Relaxed surfaces of HgZn2O3 (Fdd2)

Miller indices refer to the conventional cell with roughly a = 6.9 Å, b = 20.7 Å, c = 9.5 Å. A slab's termination, or an adsorbate's site, needn't be the most stable one. Unless it was free, the lattice is the bulk crystal's, which may come from another functional.

A (010) slab (8 Hg, 24 O and 16 Zn atoms), relaxed in r2SCAN:
48
Lattice="5.7609 0 0 -1.7843 5.4776 0 0 0 32.998" pbc="T T F"
Hg 2.221 0.423 7.123
O 3.016 2.254 7.126
O -1.009 4.55 7.329
Zn 4.777 2.692 7.501
O 0.269 1.87 8.621
Zn 2 2.878 8.761
Zn 3.843 5.4 8.897
O 2.038 4.767 9.03
O 2.86 1.993 10.315
Zn 2.853 0.04 10.535
O -0.851 5.001 10.539
Hg -0.765 2.765 10.554
O 2.022 5.058 12.247
Zn 3.964 5.467 12.208
Hg 2.141 2.792 12.28
O 0.02 1.924 12.43
O -0.736 4.688 13.68
Zn 2.857 0.022 13.932
Zn -0.876 2.73 13.964
O 3.048 1.999 14.199
O 0.138 2.178 15.522
O 1.818 4.726 15.608
Hg 3.978 5.383 15.55
Zn 1.992 2.747 15.7
Zn 2.885 0.008 17.298
O 2.71 1.987 17.39
Hg 4.871 2.644 17.447
O -0.754 4.917 17.476
O 2.155 4.738 18.799
Zn -1.768 5.469 19.034
Zn 1.965 2.761 19.066
O 0.156 1.95 19.318
O -0.872 4.663 20.568
Hg 3.034 0.053 20.718
O 2.914 2.319 20.751
Zn 4.856 2.728 20.79
Hg 0.127 0.027 22.444
O 0.041 2.262 22.459
Zn 1.961 2.779 22.463
O 1.968 4.732 22.683
O 2.931 2.029 23.968
Zn 4.735 2.661 24.101
Zn 2.892 0.139 24.237
O -0.624 4.609 24.376
Zn 3.885 5.431 25.497
O -0.116 1.811 25.669
Hg 1.329 3.162 25.875
O 2.124 4.992 25.872

A (100) slab (16 Hg, 48 O and 32 Zn atoms), relaxed in r2SCAN:
96
Lattice="9.3239 0 0 -4.662 10.2177 0 0 0 26.3586" pbc="T T F"
O 8.423 1.563 6.867
Hg -0.582 3.519 7.142
O -0.774 8.584 7.109
Hg 3.893 6.765 7.187
O 3.387 4.828 7.324
O 3.6 8.754 7.341
O 3.636 1.661 7.457
O -0.997 5.447 7.506
Zn -0.031 0.083 7.574
Zn 4.455 3.326 7.578
Zn 0.061 6.994 7.601
Zn 4.482 0.036 7.669
Hg -2.406 8.384 8.601
O 6.005 3.527 8.663
O 1.507 6.823 8.828
Hg 7.092 1.609 8.891
Zn 2.317 1.791 8.92
O 1.188 0.179 9.026
Zn 2.292 5.003 9.021
Zn -2.325 5.186 8.964
O 5.751 6.641 9.001
Zn 2.46 8.55 8.984
O 1.253 3.394 9.087
O 1.165 10.009 9.077
O 3.578 1.586 10.46
O 3.721 8.558 10.494
Zn 0.035 3.34 10.594
O -1.275 4.835 10.638
Zn 4.703 6.843 10.622
Hg 4.736 3.467 10.714
O 3.447 5.312 10.652
Hg -0.04 6.713 10.654
O -1.126 8.638 10.685
Zn -4.52 10.202 10.717
Zn 0.007 10.207 10.706
O 8.347 1.632 10.796
O 6.006 6.772 12.125
O 1.21 3.554 12.159
O 5.742 0.273 12.339
Zn 7.077 1.735 12.309
Zn -2.274 5.102 12.336
Zn 2.411 5.083 12.319
Zn -2.248 8.439 12.273
Hg 2.331 8.612 12.277
Hg 2.356 1.66 12.391
O -3.514 9.947 12.392
O 1.266 6.653 12.499
O 6.031 3.41 12.55
O -0.962 8.519 13.808
O 8.259 1.544 13.86
O 3.479 4.839 13.967
O -1.251 5.382 14.02
Zn 0.084 6.844 14.05
Hg 4.687 6.769 13.968
Zn -4.582 10.191 14.04
Zn 0.057 10.211 14.022
Zn 4.745 3.33 14.086
Hg 0 3.504 14.081
O 3.675 1.663 14.234
O 3.541 8.662 14.199
Zn 2.473 5.094 15.642
O 1.354 6.74 15.563
Hg -2.257 8.576 15.645
O 1.116 0.203 15.706
Hg 6.953 1.604 15.705
Zn 2.372 1.734 15.737
O 5.867 3.529 15.674
Zn -2.324 5.098 15.653
O 1.056 9.943 15.72
Zn 2.366 8.449 15.764
O 1.39 3.449 15.864
O 5.909 6.695 15.899
O -1.166 4.9 17.282
O 3.519 5.288 17.333
O 3.584 8.503 17.272
Zn 4.623 10.112 17.337
Zn 4.668 0.078 17.394
O 3.42 1.532 17.358
Zn 0.129 3.442 17.374
Zn 4.648 6.9 17.439
O 8.5 1.714 17.531
Hg 0.099 6.718 17.467
O -0.988 8.636 17.696
Hg 4.587 3.275 17.757
Zn 6.813 5.145 18.69
Zn 7.054 1.885 18.758
Zn 2.3 5.192 18.784
Zn -2.538 8.435 18.78
O 5.996 0.338 18.853
O 5.967 6.77 18.902
O 1.269 3.645 19.018
O -3.606 9.937 19.034
Hg 1.562 1.656 19.171
Hg 1.749 8.628 19.216
O 6.219 3.475 19.25
O 1.43 6.672 19.491

A (132) slab (28 Hg, 84 O and 56 Zn atoms), relaxed in r2SCAN with the first 72 atoms held:
168
Lattice="14.2405 0 0 4.9182 13.5389 0 0 0 24.6145" pbc="T T F"
O 0.936 1.176 10.45
O 11.975 2.269 10.415
O 2.387 5.604 10.456
Hg 5.914 0.382 10.638
Zn 2.869 1.593 10.602
Zn 13.904 2.692 10.585
Zn 10.844 3.882 10.647
O 5.815 4.249 10.634
Zn 7.659 4.977 10.602
Zn 15.632 7.271 10.644
Zn 12.438 8.366 10.614
O 7.251 8.726 10.611
O 3.86 9.963 10.571
Hg 6.013 10.639 10.577
O 15.316 11.382 10.592
Zn 17.227 11.751 10.614
O 12.192 12.112 10.599
Zn 14.031 12.851 10.582
O 8.655 13.33 10.582
Hg 4.545 6.121 10.735
O 10.601 7.735 10.747
Hg 9.306 9.609 10.674
O 13.709 6.853 10.844
O 8.925 3.45 10.855
O 11.32 5.116 12.122
O 8.119 6.208 12.087
O 12.771 9.543 12.128
O 9.325 0.364 12.244
Hg 11.479 1.039 12.249
Hg 0.531 0.009 12.346
O 6.541 1.783 12.265
Zn 8.452 2.151 12.287
O 3.418 2.512 12.271
Zn 5.256 3.251 12.255
O 14.12 3.73 12.255
Hg 2.058 4.321 12.31
Zn 13.253 5.532 12.274
Zn 10.047 6.631 12.257
Zn 6.987 7.821 12.319
O 16.198 8.188 12.307
Zn 3.802 8.916 12.274
Zn 11.775 11.21 12.316
Zn 8.581 12.305 12.287
O 17.635 12.665 12.283
Hg 14.929 10.06 12.407
O 6.744 11.674 12.42
O 5.068 7.389 12.527
O 9.852 10.792 12.516
O 7.463 9.055 13.795
O 4.262 10.148 13.759
O 8.914 13.482 13.801
O 5.469 4.303 13.916
Hg 7.622 4.979 13.921
O 2.684 5.722 13.937
O 13.801 6.451 13.944
Zn 15.64 7.19 13.927
O 10.263 7.669 13.927
Zn 9.396 9.471 13.947
Zn 6.19 10.57 13.93
Zn 14.186 12.856 13.947
Zn 3 1.611 13.989
Zn 14.046 2.705 13.959
O 8.86 3.066 13.956
Hg 10.914 3.948 14.019
Zn 4.595 6.09 13.959
Hg 12.441 8.26 13.983
Zn 17.371 11.76 13.991
O 12.342 12.128 13.979
Hg 6.154 0.46 14.08
O 12.21 2.075 14.092
O 1.077 1.192 14.189
O 15.452 11.328 14.2
O 15.024 11.485 6.903
Hg 13.408 1.671 7.016
O 10.417 8.163 7.044
O 0.868 0.655 7.079
O 8.867 3.648 7.067
O 13.616 7.084 7.237
Hg 16.948 11.08 7.16
O 11.473 2.006 7.284
O 5.794 4.312 7.344
Hg 4.107 5.386 7.251
O 2.109 5.543 7.313
O 8.983 13.492 7.308
O 4.345 9.992 7.436
Zn 5.87 0.19 7.54
Zn 7.559 4.865 7.541
Zn 12.212 8.25 7.465
O 7.356 9.046 7.525
O 12.139 12.464 7.493
Hg 2.67 1.632 7.576
Zn 10.658 3.654 7.58
Zn 15.437 7.135 7.641
Zn 9.17 9.437 7.597
Zn 6.141 10.444 7.639
Zn 13.957 12.826 7.608
Hg 9.993 6.767 8.741
O 6.294 1.646 8.753
Hg 13.353 5.493 8.783
O 4.927 7.292 8.846
O 9.705 10.86 8.788
O 6.574 11.928 8.772
Zn 8.47 12.396 8.817
Hg 8.409 2.322 8.856
O 11.155 4.858 8.948
Zn 6.791 7.769 8.908
O 12.548 9.469 8.947
Hg 14.664 10.084 8.891
Zn 11.634 11.214 8.904
O 9.619 0.415 9.044
Zn 11.512 0.913 9.031
Zn 5.305 3.291 8.989
O 14.427 3.643 8.978
Zn 1.951 4.389 8.983
O 7.85 6.092 8.971
O 16.091 8.325 8.972
Zn 3.776 8.805 8.951
Zn 5.33 13.424 8.973
O 17.696 12.987 9.144
O 3.358 2.948 9.157
O 9.68 0.432 15.488
O 15.968 8.363 15.492
O 9.919 10.488 15.546
Zn 11.768 11.082 15.533
O 17.85 13.082 15.49
Zn 11.49 1.011 15.581
O 3.517 2.622 15.618
Zn 5.362 3.274 15.622
O 14.325 3.753 15.572
Zn 13.42 5.446 15.621
O 5.047 7.058 15.615
Zn 14.899 9.981 15.586
O 6.46 11.688 15.558
Zn 5.575 13.414 15.581
Zn 8.632 2.026 15.683
Zn 10.074 6.708 15.662
O 13.017 9.609 15.71
O 8.267 6.051 15.835
Hg 3.906 9.015 15.792
Hg 8.617 12.314 15.831
O 6.661 1.791 15.872
Hg 2.087 4.441 15.929
O 11.443 5.269 15.883
Hg 7.071 7.968 15.863
Zn 10.824 3.777 16.913
Zn 15.803 7.139 16.945
Zn 6.06 0.422 17.037
Zn 2.971 1.419 16.989
Zn 7.674 4.575 16.958
Zn 4.621 5.807 17.017
Hg 17.03 11.833 16.983
O 9.028 3.331 17.095
O 5.838 4.427 17.136
Zn 9.383 9.432 17.051
Zn 6.129 10.555 17.118
O 11.784 2.19 17.198
O 14.048 6.527 17.201
O 11.821 12.29 17.185
O 1.222 0.835 17.27
Hg 13.753 1.888 17.333
O 10.381 7.884 17.266
Hg 12.366 7.602 17.354
O 4.264 0.16 17.473
O 2.829 5.87 17.47
O 7.581 9.448 17.473
O 4.356 10.268 17.517
O 15.381 10.691 17.538
Hg 13.705 11.785 17.538

A (031) slab (16 Hg, 48 O and 32 Zn atoms), relaxed in r2SCAN with the first 36 atoms held:
96
Lattice="6.7689 0 0 0 17.3207 0 0 0 25.1609" pbc="T T F"
Zn 6.766 0.499 10.6
Zn 5.077 3.437 10.64
Hg 3.323 6.205 10.605
Zn 1.695 9.159 10.6
Zn 3.384 12.097 10.64
Hg 5.138 14.865 10.605
Zn 1.692 3.423 10.65
Zn 0.003 6.347 10.701
Zn 0 12.083 10.65
Zn 1.689 15.007 10.701
Hg 3.446 0.548 10.764
Hg 5.015 9.208 10.764
O 6.758 0.325 12.57
O 1.849 3.419 12.591
O 4.89 3.566 12.61
O 1.703 8.985 12.57
O 6.612 12.079 12.591
O 3.571 12.227 12.61
O 6.582 6.495 12.668
O 1.879 15.156 12.668
O 3.541 6.469 12.815
O 4.92 15.13 12.815
O 3.395 0.652 13.019
O 5.066 9.313 13.019
Hg 6.707 2.44 13.355
Zn 5.08 5.395 13.35
Zn 0 8.333 13.39
Zn 3.384 8.319 13.401
Hg 1.754 11.101 13.355
Zn 3.382 14.055 13.35
Zn 1.692 16.993 13.39
Zn 5.077 16.979 13.401
Zn 3.387 2.582 13.451
Hg 1.63 5.444 13.515
Zn 5.074 11.243 13.451
Hg 0.062 14.104 13.515
Hg 2.276 0.921 7.253
O 3.634 2.407 7.256
O 0.056 7.702 7.258
Hg 6.185 9.581 7.253
O 4.828 11.068 7.256
O 1.636 16.363 7.258
O 4.862 5.21 7.389
O 3.599 13.87 7.389
Hg 0.042 4.899 7.526
Hg 1.65 13.559 7.526
O 1.971 5.32 7.559
O 3.42 8.188 7.584
O 6.49 13.981 7.559
O 5.042 16.848 7.584
Zn 4.955 7.069 7.901
Zn 1.812 7.243 7.949
Zn 3.507 15.729 7.901
Zn 6.649 15.903 7.949
Zn 3.387 4.151 7.965
Zn 5.074 12.812 7.965
Zn 4.895 1.291 8.154
Zn 3.566 9.952 8.154
O 5.212 7.166 9.885
O 3.25 15.826 9.885
O 5.308 1.615 9.988
O 3.392 4.068 9.968
O 1.533 7.337 9.98
O 3.153 10.275 9.988
O 5.069 12.728 9.968
O 0.16 15.997 9.98
O 1.567 1.552 10.163
O 0.125 10.212 10.163
O 0.014 4.407 10.396
O 1.678 13.067 10.396
O 1.294 0.153 15.263
O 5.256 5.077 15.287
O 0.398 8.813 15.263
O 3.205 13.737 15.287
O 3.34 2.686 15.476
O 5.121 11.346 15.476
O 3.293 8.281 15.591
O 5.168 16.942 15.591
Zn 3.521 4.615 15.714
Zn 4.94 13.276 15.714
Zn 1.658 1.895 15.848
O 1.911 5.525 15.825
Zn 0.034 10.555 15.848
O 6.55 14.186 15.825
Hg 5.381 1.821 15.995
Hg 3.08 10.482 15.995
Zn 1.475 7.439 16.106
Zn 0.217 16.099 16.106
Zn 0.09 4.897 16.409
Hg 5.051 7.507 16.369
Zn 1.602 13.557 16.409
Hg 3.41 16.167 16.369
O 0.286 2.968 16.605
O 1.407 11.628 16.605
O 6.718 6.712 17.201
O 1.743 15.372 17.201
